Relaxed surfaces of K2Se6Sc6S3 (P-31m)

Miller indices refer to the conventional cell with roughly a = 6.6 Å, c = 10.9 Å. A slab's termination, or an adsorbate's site, needn't be the most stable one. Unless it was free, the lattice is the bulk crystal's, which may come from another functional.

A (0001) slab with K2S6Sc6Se4 beyond the crystal's formula (4 K, 9 S, 12 Sc and 10 Se atoms), relaxed in r2SCAN:
35
Lattice="6.6097 0 0 -3.3048 5.7241 0 0 0 37.2838" pbc="T T F"
S 6.419 0 8.037
S 3.411 1.744 8.044
S 0.106 3.981 8.044
Sc 1.943 0 9.126
Sc -0.961 2.137 9.147
Sc 2.344 3.587 9.147
Se 1.105 1.889 10.896
Se -2.2 3.835 10.896
K 3.291 1.934 13.209
K -0.014 3.791 13.209
Se 2.193 0 15.607
Se 5.511 1.895 15.608
Se 2.207 3.829 15.608
Sc 4.401 0 17.092
Sc 1.103 1.91 17.088
Sc -2.202 3.814 17.088
S 0 0 18.642
S 3.305 1.91 18.642
S 0 3.814 18.642
Sc 2.209 0 20.192
Sc -1.103 1.91 20.196
Sc 2.202 3.814 20.196
Se 4.416 0 21.677
Se 1.098 1.895 21.675
Se -2.207 3.829 21.675
K 3.319 1.934 24.075
K 0.014 3.791 24.075
Se 5.505 1.889 26.387
Se 2.2 3.835 26.387
Sc 0.961 2.137 28.136
Sc 4.266 3.587 28.136
Sc 4.667 0 28.158
S 0.19 0 29.247
S 3.199 1.744 29.24
S -0.106 3.981 29.24

A (0001) slab with K2S9Sc6Se2 beyond the crystal's formula (8 K, 18 S, 24 Sc and 20 Se atoms), relaxed in r2SCAN:
70
Lattice="6.6097 0 0 0 11.4483 0 0 0 37.2838" pbc="T T F"
S 3.412 2.068 7.723
S 3.412 9.381 7.723
S 3.569 5.724 7.827
S 0.125 3.675 8.18
S 0.125 7.774 8.18
Sc 2.514 0 8.616
Sc 2.41 4.006 9.067
Sc 2.41 7.442 9.067
Sc 5.294 1.982 9.282
Sc 5.708 5.724 9.313
Sc 5.294 9.466 9.282
S 0.244 0 9.397
Se 3.867 0 10.766
Se 4.404 3.791 10.928
Se 1.303 5.724 10.876
Se 4.404 7.657 10.928
K 3.291 1.93 13.226
K 0.022 3.883 13.188
K 0.022 7.565 13.188
K 3.291 9.519 13.226
Se 2.189 0 15.606
Se 5.519 1.902 15.598
Se 2.206 3.828 15.616
Se 5.495 5.724 15.616
Se 2.206 7.62 15.616
Se 5.519 9.547 15.598
Sc 4.407 0 17.083
Sc 1.102 1.91 17.091
Sc 4.408 3.811 17.089
Sc 1.097 5.724 17.095
Sc 4.408 7.638 17.089
Sc 1.102 9.538 17.091
S 0 0 18.642
S 3.305 1.904 18.642
S 0 3.813 18.642
S 3.305 5.724 18.642
S 0 7.635 18.642
S 3.305 9.544 18.642
Sc 2.203 0 20.201
Sc 5.508 1.91 20.192
Sc 2.202 3.811 20.195
Sc 5.513 5.724 20.189
Sc 2.202 7.638 20.195
Sc 5.508 9.538 20.192
Se 4.42 0 21.678
Se 1.091 1.902 21.685
Se 4.404 3.828 21.668
Se 1.114 5.724 21.668
Se 4.404 7.62 21.668
Se 1.091 9.547 21.685
K 3.319 1.93 24.058
K 6.588 3.883 24.096
K 6.588 7.565 24.096
K 3.319 9.519 24.058
Se 2.205 3.791 26.355
Se 5.306 5.724 26.407
Se 2.205 7.657 26.355
Se 2.742 0 26.518
S 6.365 0 27.887
Sc 1.316 1.982 28.002
Sc 0.902 5.724 27.97
Sc 1.316 9.466 28.002
Sc 4.199 4.006 28.216
Sc 4.199 7.442 28.216
Sc 4.095 0 28.667
S 6.485 3.675 29.104
S 6.485 7.774 29.104
S 3.04 5.724 29.457
S 3.198 2.068 29.561
S 3.198 9.381 29.561

A (0001) slab with S6Sc4Se2 beyond the crystal's formula (4 K, 12 S, 16 Sc and 14 Se atoms), relaxed in r2SCAN:
46
Lattice="6.6097 0 0 0 11.4483 0 0 0 32.4889" pbc="T T F"
Se 5.88 8.725 7.738
Sc 4.552 7.669 9.608
Sc 0.815 9.501 9.565
S 3.147 9.425 10.672
S 3.243 1.879 10.848
S 3.377 5.86 10.809
S 6.544 3.878 10.871
S 6.584 11.324 10.872
S 6.566 7.708 11.034
Sc 5.403 2.016 12.143
Sc 2.112 3.74 12.129
Sc 2.21 0.153 12.303
Sc 5.518 5.569 12.389
Sc 2.292 7.574 12.48
Sc 5.614 9.621 12.615
Se 4.392 0.061 13.818
Se 1.005 1.92 13.752
Se 4.297 3.799 13.798
Se 1.141 5.689 13.825
Se 4.456 7.621 13.912
Se 1.215 9.579 13.91
K 3.156 1.891 16.173
K 6.482 3.822 16.183
K 0.128 7.626 16.306
K 3.454 9.557 16.316
Se 5.394 1.87 18.579
Se 2.154 3.827 18.577
Se 5.469 5.759 18.664
Se 2.312 7.649 18.691
Se 5.604 9.528 18.737
Se 2.218 11.387 18.67
Sc 0.995 1.827 19.874
Sc 4.318 3.875 20.009
Sc 1.092 5.879 20.1
Sc 4.399 11.295 20.186
Sc 1.206 9.432 20.346
Sc 4.497 7.708 20.36
S 0.044 3.74 21.455
S 0.026 0.124 21.617
S 0.066 7.57 21.618
S 3.367 9.57 21.641
S 3.233 5.589 21.68
S 3.462 2.023 21.817
Sc 5.794 1.947 22.924
Sc 2.058 3.779 22.881
Se 0.729 2.723 24.75

A (0001) slab with S3Sc6Se6 beyond the crystal's formula (6 K, 12 S, 24 Sc and 24 Se atoms), relaxed in r2SCAN:
66
Lattice="6.6097 0 0 0 11.4483 0 0 0 37.2838" pbc="T T F"
K 0.01 7.632 7.985
Se 5.494 1.908 10.157
Se 2.195 3.824 10.16
Se 5.501 5.713 10.182
Se 2.235 7.633 10.179
Se 5.501 9.552 10.182
Se 2.196 11.44 10.16
Sc 4.387 0.024 11.584
Sc 1.086 1.907 11.553
Sc 4.385 3.793 11.584
Sc 1.115 5.707 11.617
Sc 4.42 7.631 11.648
Sc 1.113 9.559 11.617
S 6.604 0.004 13.208
S 3.294 1.908 13.206
S 6.604 3.812 13.206
S 3.309 5.72 13.212
S 0.011 7.632 13.211
S 3.309 9.544 13.211
Sc 5.513 1.911 14.767
Sc 2.203 3.82 14.764
Sc 5.51 5.729 14.766
Sc 2.197 7.636 14.765
Sc 5.505 9.531 14.766
Sc 2.209 11.442 14.765
Se 4.418 0.002 16.242
Se 1.096 1.898 16.241
Se 4.4 3.824 16.242
Se 1.113 5.723 16.247
Se 4.4 7.621 16.248
Se 1.095 9.554 16.247
K 3.303 1.906 18.641
K 6.607 3.814 18.64
K 0.002 7.634 18.644
K 3.307 9.542 18.643
Se 5.515 1.895 21.037
Se 2.209 3.827 21.036
Se 5.496 5.726 21.037
Se 2.21 7.624 21.042
Se 5.514 9.551 21.043
Se 2.191 11.446 21.042
Sc 4.401 0.007 22.519
Sc 1.105 1.917 22.517
Sc 4.412 3.812 22.518
Sc 1.099 5.719 22.518
Sc 4.407 7.629 22.519
Sc 1.097 9.537 22.517
S 3.3 1.904 24.073
S 6.599 3.816 24.072
S 3.3 5.728 24.072
S 0.006 7.636 24.078
S 3.316 9.54 24.077
S 0.006 11.444 24.076
Sc 2.189 3.817 25.636
Sc 5.496 1.89 25.667
Sc 5.495 5.742 25.667
Sc 2.224 7.656 25.7
Sc 5.523 9.541 25.731
Sc 2.223 11.424 25.7
Se 4.414 0.008 27.124
Se 1.109 1.897 27.102
Se 4.375 3.816 27.104
Se 1.108 5.736 27.102
Se 4.414 7.624 27.124
Se 1.115 9.54 27.127
K 6.599 3.816 29.299

A (0001) slab with S3Sc6Se6 beyond the crystal's formula (2 K, 6 S, 12 Sc and 12 Se atoms), relaxed in r2SCAN:
32
Lattice="6.6097 0 0 -3.3048 5.7241 0 0 0 32.4889" pbc="T T F"
Se 2.204 0 7.764
Se -1.102 1.908 7.764
Se 2.203 3.816 7.764
Sc 4.408 0 9.138
Sc 1.101 1.907 9.138
Sc -2.204 3.817 9.138
S 0 0 10.816
S 3.305 1.908 10.814
S 0 3.816 10.814
Sc 2.207 0 12.37
Sc -1.103 1.911 12.37
Sc 2.201 3.813 12.37
Se 4.418 0 13.848
Se 1.096 1.898 13.848
Se -2.209 3.826 13.848
K 3.305 1.908 16.244
K 0 3.816 16.244
Se 2.191 0 18.641
Se -1.096 1.898 18.641
Se 2.209 3.826 18.641
Sc 4.403 0 20.119
Sc 1.103 1.911 20.119
Sc -2.201 3.813 20.119
S 0 0 21.673
S 3.305 1.908 21.674
S 0 3.816 21.674
Sc 2.202 0 23.351
Sc -1.101 1.907 23.351
Sc 2.204 3.817 23.351
Se 4.406 0 24.725
Se 1.102 1.908 24.725
Se -2.203 3.816 24.725

A (0001) slab (2 K, 3 S, 6 Sc and 6 Se atoms), relaxed in r2SCAN:
17
Lattice="6.6097 0 0 -3.3048 5.7241 0 0 0 26.4219" pbc="T T F"
K 3.305 1.908 8.1
Se -1.067 1.909 10.176
Se 2.185 3.846 10.176
Se -1.118 5.693 10.176
Sc 4.403 0.01 11.657
Sc 1.112 1.906 11.657
Sc 4.399 3.808 11.657
S 0 0 13.211
S 3.305 1.908 13.212
S 0 3.816 13.21
Sc -1.094 1.916 14.765
Sc 2.193 3.818 14.765
Sc -1.098 5.714 14.765
Se 4.423 0.031 16.246
Se 1.12 1.878 16.246
Se 4.372 3.815 16.246
K 0 3.816 18.322
